Relaxed crystal structures

GeH (P63mc), relaxed in r2SCAN+D4:
{"group": "P6_3mc", "cell": {"a": 4.015, "c": 9.87}, "sites": [["Ge", "2a", 0, 0, 0], ["Ge", "2b", "1/3", "2/3", 0.0733], ["H", "2a", 0, 0, 0.8448], ["H", "2b", "1/3", "2/3", 0.2286]]}

SiH (Pnma), relaxed in r2SCAN+D4:
{"group": "Pnma", "cell": {"a": 9.198, "b": 3.878, "c": 6.435}, "sites": [["Si", "4c", 0.1928, 0.25, 0.3121], ["Si", "4c", 0.1979, 0.25, 0.9457], ["H", "4c", 0.038, 0.25, 0.3806], ["H", "4c", 0.0449, 0.25, 0.8691]]}

SiH (Pnma), relaxed in r2SCAN:
{"group": "Pnma", "cell": {"a": 9.787, "b": 3.87, "c": 6.446}, "sites": [["Si", "4c", 0.1972, 0.25, 0.3098], ["Si", "4c", 0.1989, 0.25, 0.9433], ["H", "4c", 0.0522, 0.25, 0.3812], ["H", "4c", 0.0544, 0.25, 0.8691]]}

GeSe (Pnma), relaxed in r2SCAN+D4:
{"group": "Pnma", "cell": {"a": 4.566, "b": 3.803, "c": 22.205}, "sites": [["Ge", "4c", 0.1155, 0.25, 0.0629], ["Ge", "4c", 0.385, 0.25, 0.815], ["Se", "4c", 0.9874, 0.25, 0.1749], ["Se", "4c", 0.5121, 0.25, 0.9266]]}

Cu2IBr (Pnma), relaxed in r2SCAN+D4:
{"group": "Pnma", "cell": {"a": 6.853, "b": 4.054, "c": 14.076}, "sites": [["Cu", "4c", 0.0781, 0.25, 0.9557], ["Cu", "4c", 0.4041, 0.25, 0.0527], ["I", "4c", 0.0711, 0.25, 0.1407], ["Br", "4c", 0.4234, 0.25, 0.8798]]}

Ge2AsP (Pnma), relaxed in r2SCAN+D4:
{"group": "Pnma", "cell": {"a": 15.887, "b": 3.684, "c": 6.385}, "sites": [["Ge", "4c", 0.1733, 0.25, 0.0835], ["Ge", "4c", 0.3279, 0.25, 0.0764], ["P", "4c", 0.1085, 0.25, 0.4117], ["As", "4c", 0.3997, 0.25, 0.4147]]}

Si2AsH (Pnma), relaxed in r2SCAN+D4:
{"group": "Pnma", "cell": {"a": 5.195, "b": 3.731, "c": 15.536}, "sites": [["Si", "4c", 0.1334, 0.25, -0.0032], ["Si", "4c", 0.3915, 0.25, 0.1198], ["As", "4c", 0.3305, 0.25, 0.8589], ["H", "4c", 0.2149, 0.25, 0.1953]]}

GeSiAsH (Pnma), relaxed in r2SCAN+D4:
{"group": "Pnma", "cell": {"a": 5.294, "b": 3.778, "c": 15.648}, "sites": [["Ge", "4c", 0.1396, 0.25, 0.9979], ["Si", "4c", 0.3961, 0.25, 0.1224], ["As", "4c", 0.3338, 0.25, 0.8564], ["H", "4c", 0.2151, 0.25, 0.1953]]}

Si2PH (Pnma), relaxed in r2SCAN:
{"group": "Pnma", "cell": {"a": 5.188, "b": 3.633, "c": 15.741}, "sites": [["Si", "4c", 0.1378, 0.25, 0.9981], ["Si", "4c", 0.405, 0.25, 0.1183], ["P", "4c", 0.3306, 0.25, 0.8689], ["H", "4c", 0.2409, 0.25, 0.1958]]}

Si2SbH (Pnma), relaxed in r2SCAN+D4:
{"group": "Pnma", "cell": {"a": 5.383, "b": 3.954, "c": 16.08}, "sites": [["Si", "4c", 0.1224, 0.25, 0.9972], ["Si", "4c", 0.3665, 0.25, 0.117], ["Sb", "4c", 0.34, 0.25, 0.8532], ["H", "4c", 0.1893, 0.25, 0.1885]]}

Cd(OH)Br (Pnma), relaxed in r2SCAN:
{"group": "Pnma", "cell": {"a": 6.431, "b": 3.801, "c": 11.412}, "sites": [["Cd", "4c", 0.2249, 0.25, -0.0138], ["O", "4c", 0.9157, 0.25, 0.0869], ["H", "4c", 0.9285, 0.25, 0.1712], ["Br", "4c", 0.5867, 0.25, 0.8565]]}
